Relaxed structures from a DFT study of HfCp(NMe2)3 adsorbed on bare NiSi(010), in the setting Pnma, whose b is the shortest axis

They can include metastable forms and reference structures, such as a clean host or a free molecule. Learned potentials proposed many of the starting structures, and made any amorphous part.

A slab (C11H23HfN3Ni80Si80), relaxed in r2SCAN+rVV10 with the first 64 atoms held:
198
Lattice="15.057 0 0 -1.2938 15.0013 0 0 0 31" pbc="T T F"
Si 0.959 0.353 5
Si 8.488 0.353 5
Si 4.033 0.986 5
Si 11.562 0.986 5
Ni 6.283 1.199 5
Ni 13.811 1.199 5
Ni 0.978 2.612 5
Ni 8.506 2.612 5
Si 4.4 4.103 5
Si 11.929 4.103 5
Si -0.054 4.736 5
Si 7.474 4.736 5
Ni 2.195 4.949 5
Ni 9.724 4.949 5
Ni 4.419 6.363 5
Ni 11.947 6.363 5
Si 0.312 7.853 5
Si 7.841 7.853 5
Si 3.386 8.487 5
Si 10.915 8.487 5
Ni 5.636 8.699 5
Ni 13.165 8.699 5
Ni 0.331 10.113 5
Ni 7.859 10.113 5
Si 3.753 11.604 5
Si 11.282 11.604 5
Si -0.701 12.237 5
Si 6.827 12.237 5
Ni 1.548 12.45 5
Ni 9.077 12.45 5
Ni 3.772 13.863 5
Ni 11.3 13.863 5
Ni 2.463 1.138 6.674
Ni 9.991 1.138 6.674
Ni 4.686 2.551 6.674
Ni 12.215 2.551 6.674
Si 6.936 2.764 6.674
Si 14.464 2.764 6.674
Si 2.482 3.398 6.674
Si 10.01 3.398 6.674
Ni 5.904 4.888 6.674
Ni 13.432 4.888 6.674
Ni 0.599 6.302 6.674
Ni 8.127 6.302 6.674
Si 2.848 6.515 6.674
Si 10.377 6.515 6.674
Si 5.922 7.148 6.674
Si 13.451 7.148 6.674
Ni 1.816 8.639 6.674
Ni 9.344 8.639 6.674
Ni 4.04 10.052 6.674
Ni 11.568 10.052 6.674
Si 6.289 10.265 6.674
Si 13.818 10.265 6.674
Si 1.835 10.898 6.674
Si 9.363 10.898 6.674
Ni 5.257 12.389 6.674
Ni 12.785 12.389 6.674
Ni -0.048 13.802 6.674
Ni 7.48 13.802 6.674
Si 2.201 14.015 6.674
Si 9.73 14.015 6.674
Si 5.275 14.649 6.674
Si 12.804 14.649 6.674
Si 8.354 0.495 8.183
Si 11.717 0.855 8.16
Si 11.794 4.247 8.18
Si 0.081 4.621 8.184
Si 0.187 7.96 8.198
Si 3.499 8.375 8.189
Si 3.625 11.723 8.187
Si 6.947 12.129 8.191
Ni 13.933 1.149 8.341
Ni 4.494 6.311 8.347
Ni 5.71 8.673 8.343
Ni 3.719 13.96 8.346
Si 1.065 0.292 8.425
Si 3.969 1.073 8.424
Ni 6.22 1.296 8.37
Ni 1.084 2.561 8.364
Ni 8.457 2.74 8.402
Si 4.495 4.043 8.428
Si 7.399 4.822 8.403
Ni 2.3 4.903 8.357
Ni 9.661 5.043 8.417
Si 7.903 7.827 8.365
Si 10.835 8.561 8.428
Ni 13.096 8.758 8.37
Ni 7.943 10.07 8.376
Ni 0.28 10.196 8.353
Si 11.369 11.521 8.437
Si -0.761 12.309 8.415
Ni 9.172 12.391 8.366
Ni 1.49 12.534 8.373
Ni 11.397 13.794 8.376
Ni 11.845 6.463 8.465
Ni 10.035 1.161 9.55
Ni 12.246 2.564 9.55
Ni 13.458 4.866 9.628
Ni 0.596 6.304 9.63
Ni 1.829 8.625 9.629
Ni 4.016 10.07 9.614
Ni 5.26 12.394 9.615
Ni 7.467 13.831 9.595
Si 14.467 2.823 9.894
Si 2.821 6.584 9.913
Si 13.531 7.093 9.919
Si 6.227 10.361 9.899
Si 1.905 10.867 9.909
Si 9.681 14.103 9.873
Si 5.348 14.627 9.9
Si 10.197 3.426 10.001
Ni 8.023 6.432 10.15
Si 12.779 14.672 10.149
Si 6.952 2.696 10.202
Si 2.416 3.436 10.183
Ni 5.985 4.888 10.236
Si 5.748 7.174 10.159
Si 13.842 10.183 10.163
Si 9.285 10.877 10.178
Ni 12.868 12.376 10.236
Ni -0.031 13.868 10.244
Si 2.258 13.952 10.168
Ni 2.557 1.141 10.255
Ni 4.681 2.641 10.273
Ni 9.424 8.577 10.285
Ni 11.549 10.066 10.26
Si 10.293 6.202 10.414
Ni 8.882 2.313 11.425
Si 8.16 4.519 11.362
Si 11.237 1.171 11.473
Ni 13.529 1.522 11.492
Si 12.419 3.708 11.521
Ni 1.916 5.284 11.537
Si 7.459 8.277 11.47
Ni 5.287 9.06 11.515
Ni 0.674 9.838 11.504
Ni 8.782 12.773 11.466
Ni 4.144 13.598 11.528
Ni 11.1 14.157 11.543
Si 8.747 0.006 11.564
Si 0.682 0.688 11.645
Si 4.423 0.717 11.645
Ni 6.631 0.991 11.616
Ni 0.766 2.913 11.616
Si -0.359 4.961 11.576
Ni 12.276 6.064 11.566
Si 0.594 7.513 11.582
Ni 13.513 8.468 11.594
Si 2.999 8.708 11.606
Ni 7.592 10.476 11.61
Si 3.995 11.274 11.578
Si -0.323 11.967 11.622
Si 10.99 11.951 11.563
Ni 1.879 12.262 11.597
Si 6.458 12.504 11.578
Si 4.117 4.471 11.655
Ni 4.16 6.693 11.654
Si 11.259 8.191 11.716
Ni 10.32 4.46 12.132
H 12.33 10.295 13.409
H 8.41 6.476 13.499
N 11.113 8.549 13.521
H 13.256 8.772 13.526
H 10.105 10.412 13.585
H 9.049 9.006 13.661
H 10.654 2.031 13.865
C 12.343 9.297 13.863
C 10.006 9.395 13.991
N 10.241 4.089 14.132
H 12.084 3.002 14.216
H 8.588 2.776 14.268
H 8.145 4.47 14.29
C 11.027 2.884 14.444
Hf 11.035 6.122 14.414
H 7.745 7.826 14.433
H 13.821 4.639 14.527
C 8.183 6.823 14.518
C 8.891 3.764 14.634
H 13.971 7.281 14.6
H 7.394 6.174 14.918
H 12.434 9.415 14.944
H 10.019 9.456 15.082
C 13.259 5.277 15.194
C 13.324 6.688 15.224
N 9.37 6.826 15.357
H 10.907 2.621 15.502
H 8.889 3.745 15.732
C 12.341 4.866 16.184
C 12.431 7.146 16.225
H 12.086 3.854 16.437
H 12.246 8.17 16.507
H 8.433 8.31 16.512
C 9.024 7.394 16.645
C 11.826 6.013 16.813
H 8.41 6.703 17.24
H 9.907 7.656 17.223
H 11.101 6.009 17.61

A slab (C11H23HfN3Ni80Si80), relaxed in rev-vdW-DF2 with the first 64 atoms held:
198
Lattice="15.1925 0 0 -1.3054 15.1363 0 0 0 31.279" pbc="T T F"
Si 0.968 0.356 5.045
Si 8.564 0.356 5.045
Si 4.069 0.995 5.045
Si 11.666 0.995 5.045
Ni 6.34 1.21 5.045
Ni 13.935 1.21 5.045
Ni 0.987 2.635 5.045
Ni 8.583 2.635 5.045
Si 4.44 4.14 5.045
Si 12.036 4.14 5.045
Si -0.054 4.779 5.045
Si 7.541 4.779 5.045
Ni 2.215 4.993 5.045
Ni 9.812 4.993 5.045
Ni 4.459 6.42 5.045
Ni 12.055 6.42 5.045
Si 0.315 7.924 5.045
Si 7.912 7.924 5.045
Si 3.417 8.563 5.045
Si 11.013 8.563 5.045
Ni 5.687 8.777 5.045
Ni 13.284 8.777 5.045
Ni 0.334 10.204 5.045
Ni 7.93 10.204 5.045
Si 3.787 11.708 5.045
Si 11.383 11.708 5.045
Si -0.707 12.347 5.045
Si 6.888 12.347 5.045
Ni 1.562 12.562 5.045
Ni 9.159 12.562 5.045
Ni 3.806 13.988 5.045
Ni 11.402 13.988 5.045
Ni 2.485 1.148 6.734
Ni 10.081 1.148 6.734
Ni 4.728 2.574 6.734
Ni 12.325 2.574 6.734
Si 6.998 2.789 6.734
Si 14.594 2.789 6.734
Si 2.504 3.429 6.734
Si 10.1 3.429 6.734
Ni 5.957 4.932 6.734
Ni 13.553 4.932 6.734
Ni 0.604 6.359 6.734
Ni 8.2 6.359 6.734
Si 2.874 6.574 6.734
Si 10.47 6.574 6.734
Si 5.975 7.212 6.734
Si 13.572 7.212 6.734
Ni 1.832 8.717 6.734
Ni 9.428 8.717 6.734
Ni 4.076 10.143 6.734
Ni 11.672 10.143 6.734
Si 6.346 10.357 6.734
Si 13.942 10.357 6.734
Si 1.851 10.996 6.734
Si 9.447 10.996 6.734
Ni 5.304 12.5 6.734
Ni 12.9 12.5 6.734
Ni -0.048 13.926 6.734
Ni 7.547 13.926 6.734
Si 2.221 14.141 6.734
Si 9.818 14.141 6.734
Si 5.323 14.781 6.734
Si 12.919 14.781 6.734
Si 7.032 12.233 8.249
Si 8.457 0.485 8.257
Si 11.792 0.909 8.272
Si 11.929 4.25 8.273
Si 0.065 4.671 8.271
Si 0.21 8.07 8.271
Si 3.533 8.462 8.267
Si 3.655 11.833 8.264
Ni 14.032 1.164 8.425
Ni 6.28 1.29 8.448
Ni 1.066 2.578 8.436
Ni 8.534 2.738 8.414
Ni 2.307 4.946 8.426
Ni 9.762 5.075 8.435
Ni 4.54 6.38 8.445
Ni 12.005 6.506 8.418
Ni 5.782 8.728 8.412
Ni 8.022 10.144 8.414
Ni 9.272 12.51 8.44
Ni 11.49 13.95 8.449
Si 1.065 0.281 8.524
Si 4.004 1.076 8.482
Si 4.532 4.101 8.482
Si 7.489 4.878 8.492
Si 8.011 7.866 8.491
Si 10.967 8.65 8.488
Ni 13.24 8.871 8.459
Ni 0.284 10.339 8.481
Si 11.498 11.666 8.483
Si -0.768 12.461 8.502
Ni 1.504 12.646 8.469
Ni 3.724 14.082 8.48
Ni 10.096 1.155 9.723
Ni 12.308 2.601 9.739
Ni 13.572 4.913 9.73
Ni 0.593 6.38 9.699
Ni 1.849 8.749 9.732
Ni 4.063 10.164 9.688
Ni 5.34 12.464 9.685
Ni 7.543 13.94 9.69
Si 14.553 2.842 9.995
Si 10.157 3.408 9.995
Si 2.823 6.644 9.977
Si 13.633 7.158 9.972
Si 6.321 10.391 9.968
Si 9.766 14.235 9.969
Si 5.423 14.726 9.952
Si 1.925 11.035 10.123
Si 7.049 2.751 10.237
Si 5.929 7.254 10.239
Si 9.315 10.969 10.238
Ni 2.535 1.126 10.307
Ni 4.726 2.657 10.297
Si 2.409 3.438 10.252
Ni 6.037 4.941 10.325
Ni 8.199 6.43 10.328
Si 10.511 6.484 10.251
Ni 9.505 8.692 10.312
Ni 11.687 10.205 10.295
Si 14.024 10.341 10.313
Ni 12.987 12.506 10.337
Si 12.83 14.836 10.267
Si 2.163 13.868 10.374
Ni -0.119 14.003 10.441
Si 4.482 0.699 11.512
Si 11.029 12.104 11.537
Ni 4.16 13.695 11.521
Ni 6.675 1.021 11.644
Ni 13.623 1.551 11.646
Ni 8.929 2.378 11.629
Ni 1.931 5.312 11.604
Ni 12.406 6.155 11.629
Si 0.535 7.615 11.645
Ni 13.595 8.59 11.648
Si 3.109 8.716 11.631
Ni 5.405 9.104 11.621
Si 4.121 11.331 11.645
Ni 8.843 12.884 11.579
Si 8.794 0.029 11.676
Si 11.297 1.232 11.716
Ni 0.75 2.962 11.715
Si 12.254 3.817 11.719
Si 4.153 4.472 11.715
Ni 10.127 4.801 11.713
Si -0.398 4.997 11.705
Ni 4.265 6.698 11.658
Si 11.376 8.297 11.719
Ni 0.727 9.955 11.748
Ni 7.686 10.486 11.718
Si 6.548 12.524 11.67
Ni 11.147 14.33 11.694
Si 0.666 0.737 11.77
Si 7.9 4.533 11.767
Si 7.638 8.243 11.778
Si -0.341 12.102 11.937
Ni 1.994 12.238 12.158
H 12.204 11.042 13.37
H 12.474 13.454 13.428
H 13.606 9.979 13.601
H 2.383 14.958 13.587
N 14.057 12.06 13.711
C 13.139 10.918 13.945
H -1.188 14.186 13.946
H 4.332 13.56 13.97
H 0.769 14.381 14.012
N 2.313 12.909 14.137
C 13.356 13.311 14.083
H 2.979 8.351 14.294
C 1.831 14.291 14.278
H 0.665 7.523 14.449
H 4.149 11.871 14.479
H 3.324 10.055 14.603
C 3.717 12.875 14.583
N 1.264 9.532 14.705
Hf 0.809 11.53 14.756
C 2.671 9.221 14.907
H -0.626 8.612 14.995
H 12.877 10.836 15.01
C 0.447 8.397 15.093
H 13.005 13.273 15.123
H 1.991 14.68 15.3
H 3.803 13.198 15.637
H 2.883 8.97 15.967
H 0.652 8.092 16.14
H -0.235 14.087 16.458
H 13.364 11.92 16.711
C 0.09 13.073 16.678
C -0.746 11.93 16.799
C 1.415 12.66 16.952
H 2.291 13.301 16.982
C 0.057 10.822 17.141
C 1.401 11.268 17.219
H -0.291 9.806 17.301
H 2.268 10.654 17.457

A slab (C11H23HfN3Ni80Si80), relaxed in vdW-DF2 with the first 64 atoms held:
198
Lattice="15.6532 0 0 -1.345 15.5953 0 0 0 32.2276" pbc="T T F"
Si 0.997 0.367 5.198
Si 8.824 0.367 5.198
Si 4.193 1.025 5.198
Si 12.02 1.025 5.198
Ni 6.532 1.247 5.198
Ni 14.358 1.247 5.198
Ni 1.017 2.715 5.198
Ni 8.843 2.715 5.198
Si 4.574 4.266 5.198
Si 12.401 4.266 5.198
Si -0.056 4.923 5.198
Si 7.77 4.923 5.198
Ni 2.282 5.145 5.198
Ni 10.109 5.145 5.198
Ni 4.594 6.615 5.198
Ni 12.42 6.615 5.198
Si 0.324 8.164 5.198
Si 8.151 8.164 5.198
Si 3.52 8.823 5.198
Si 11.347 8.823 5.198
Ni 5.859 9.043 5.198
Ni 13.686 9.043 5.198
Ni 0.344 10.514 5.198
Ni 8.17 10.514 5.198
Si 3.902 12.063 5.198
Si 11.729 12.063 5.198
Si -0.729 12.722 5.198
Si 7.097 12.722 5.198
Ni 1.609 12.943 5.198
Ni 9.436 12.943 5.198
Ni 3.921 14.412 5.198
Ni 11.748 14.412 5.198
Ni 2.56 1.183 6.938
Ni 10.387 1.183 6.938
Ni 4.872 2.652 6.938
Ni 12.699 2.652 6.938
Si 7.211 2.873 6.938
Si 15.037 2.873 6.938
Si 2.58 3.533 6.938
Si 10.406 3.533 6.938
Ni 6.138 5.082 6.938
Ni 13.964 5.082 6.938
Ni 0.623 6.552 6.938
Ni 8.449 6.552 6.938
Si 2.961 6.773 6.938
Si 10.788 6.773 6.938
Si 6.157 7.431 6.938
Si 13.984 7.431 6.938
Ni 1.888 8.981 6.938
Ni 9.714 8.981 6.938
Ni 4.2 10.45 6.938
Ni 12.026 10.45 6.938
Si 6.538 10.672 6.938
Si 14.365 10.672 6.938
Si 1.908 11.33 6.938
Si 9.734 11.33 6.938
Ni 5.465 12.88 6.938
Ni 13.291 12.88 6.938
Ni -0.05 14.349 6.938
Ni 7.776 14.349 6.938
Si 2.288 14.57 6.938
Si 10.115 14.57 6.938
Si 5.484 15.229 6.938
Si 13.311 15.229 6.938
Si 8.819 0.417 8.631
Si 4.224 1.037 8.647
Si 12.067 1.046 8.639
Si 4.587 4.306 8.64
Si 12.403 4.316 8.63
Si -0.015 4.92 8.634
Si 7.81 4.942 8.643
Si 0.328 8.223 8.633
Si 8.166 8.195 8.644
Si 3.569 8.826 8.631
Si 11.381 8.834 8.642
Ni 8.155 10.522 8.641
Si 3.899 12.109 8.631
Si 11.771 12.121 8.65
Si 7.154 12.726 8.618
Si 1.022 0.363 8.699
Ni 6.543 1.233 8.653
Ni 14.39 1.204 8.674
Ni 0.992 2.713 8.662
Ni 8.816 2.742 8.656
Ni 2.303 5.115 8.654
Ni 10.126 5.13 8.657
Ni 4.575 6.628 8.659
Ni 12.392 6.637 8.66
Ni 5.888 9.014 8.663
Ni 13.698 9.028 8.656
Ni 0.303 10.551 8.707
Si -0.718 12.773 8.718
Ni 1.612 12.918 8.686
Ni 9.465 12.919 8.666
Ni 3.883 14.436 8.662
Ni 11.725 14.436 8.677
Ni 10.426 1.197 10.333
Ni 0.609 6.601 10.326
Ni 4.207 10.496 10.34
Ni 5.53 12.873 10.311
Ni 2.616 1.168 10.402
Ni 4.861 2.716 10.371
Ni 12.674 2.728 10.35
Si 7.172 2.892 10.388
Si 14.988 2.908 10.368
Si 2.597 3.488 10.388
Si 10.418 3.503 10.38
Ni 6.206 5.067 10.383
Ni 14.019 5.07 10.362
Ni 8.437 6.606 10.388
Si 2.912 6.77 10.369
Si 10.743 6.782 10.4
Si 6.191 7.38 10.389
Si 14.007 7.373 10.363
Ni 1.952 8.961 10.362
Ni 9.769 8.957 10.379
Ni 11.997 10.508 10.364
Si 6.506 10.693 10.367
Si 14.3 10.683 10.413
Si 1.973 11.287 10.386
Si 9.695 11.258 10.381
Ni 7.74 14.409 10.355
Si 2.223 14.564 10.408
Si 10.03 14.624 10.357
Si 5.516 15.192 10.357
Si 13.333 15.19 10.425
Ni 13.402 12.86 10.588
Ni -0.087 14.401 10.576
Ni 6.597 1.239 11.904
Ni 14.353 1.298 11.897
Ni 8.848 2.744 11.919
Ni 0.992 2.82 11.919
Ni 10.147 5.137 11.928
Ni 2.311 5.151 11.914
Ni 4.596 6.631 11.895
Ni 12.431 6.635 11.912
Ni 13.729 9.009 11.893
Ni 5.904 9.051 11.9
Ni 0.375 10.522 11.856
Ni 8.133 10.551 11.941
Si 11.529 12.227 11.885
Ni 9.381 12.968 11.868
Ni 3.946 14.438 11.871
Ni 11.684 14.504 11.878
Si 4.335 0.97 12.022
Si 0.264 8.225 12.047
Si 3.646 8.732 11.982
Si 3.929 12.139 12.045
Ni 1.728 12.906 11.967
Si 8.781 0.444 12.072
Si 0.91 0.567 12.083
Si 12.063 1.012 12.063
Si 4.496 4.346 12.072
Si 12.331 4.342 12.065
Si 0.019 4.924 12.079
Si 7.87 4.855 12.078
Si 8.086 8.253 12.085
Si 11.451 8.743 12.058
Si 7.111 12.648 12.085
Si -0.517 12.607 12.349
H 12.858 14.014 13.876
H 12.7 11.552 14.033
H 14.157 10.58 14.291
N 14.512 12.697 14.3
H 14.315 14.828 14.445
H 3.513 0.129 14.54
H 2.662 9.432 14.493
C 13.64 11.491 14.589
C 13.7 13.939 14.574
H 3.13 11.106 14.75
H 4.104 14.112 14.843
C 2.651 10.251 15.223
H 0.603 15.328 15.236
H 0.626 8.569 15.259
C 1.682 15.228 15.388
N 2.092 13.808 15.46
N 1.259 10.561 15.615
H 13.291 13.924 15.584
H 13.386 11.442 15.65
C 3.545 13.717 15.7
Hf 0.595 12.482 15.903
H 3.858 12.686 15.86
C 0.584 9.321 16.057
H 3.251 9.934 16.089
H 3.299 0.175 16.305
H -0.466 9.5 16.285
H 3.827 14.303 16.587
H 1.07 8.899 16.948
H 13.3 12.878 17.51
H -0.659 14.971 17.617
C 14.348 12.831 17.759
C -0.412 13.941 17.827
C -0.599 11.665 18.142
H 14.648 10.669 18.207
C 0.853 13.454 18.259
C 0.744 12.042 18.435
H 1.739 14.047 18.425
H 1.531 11.38 18.761
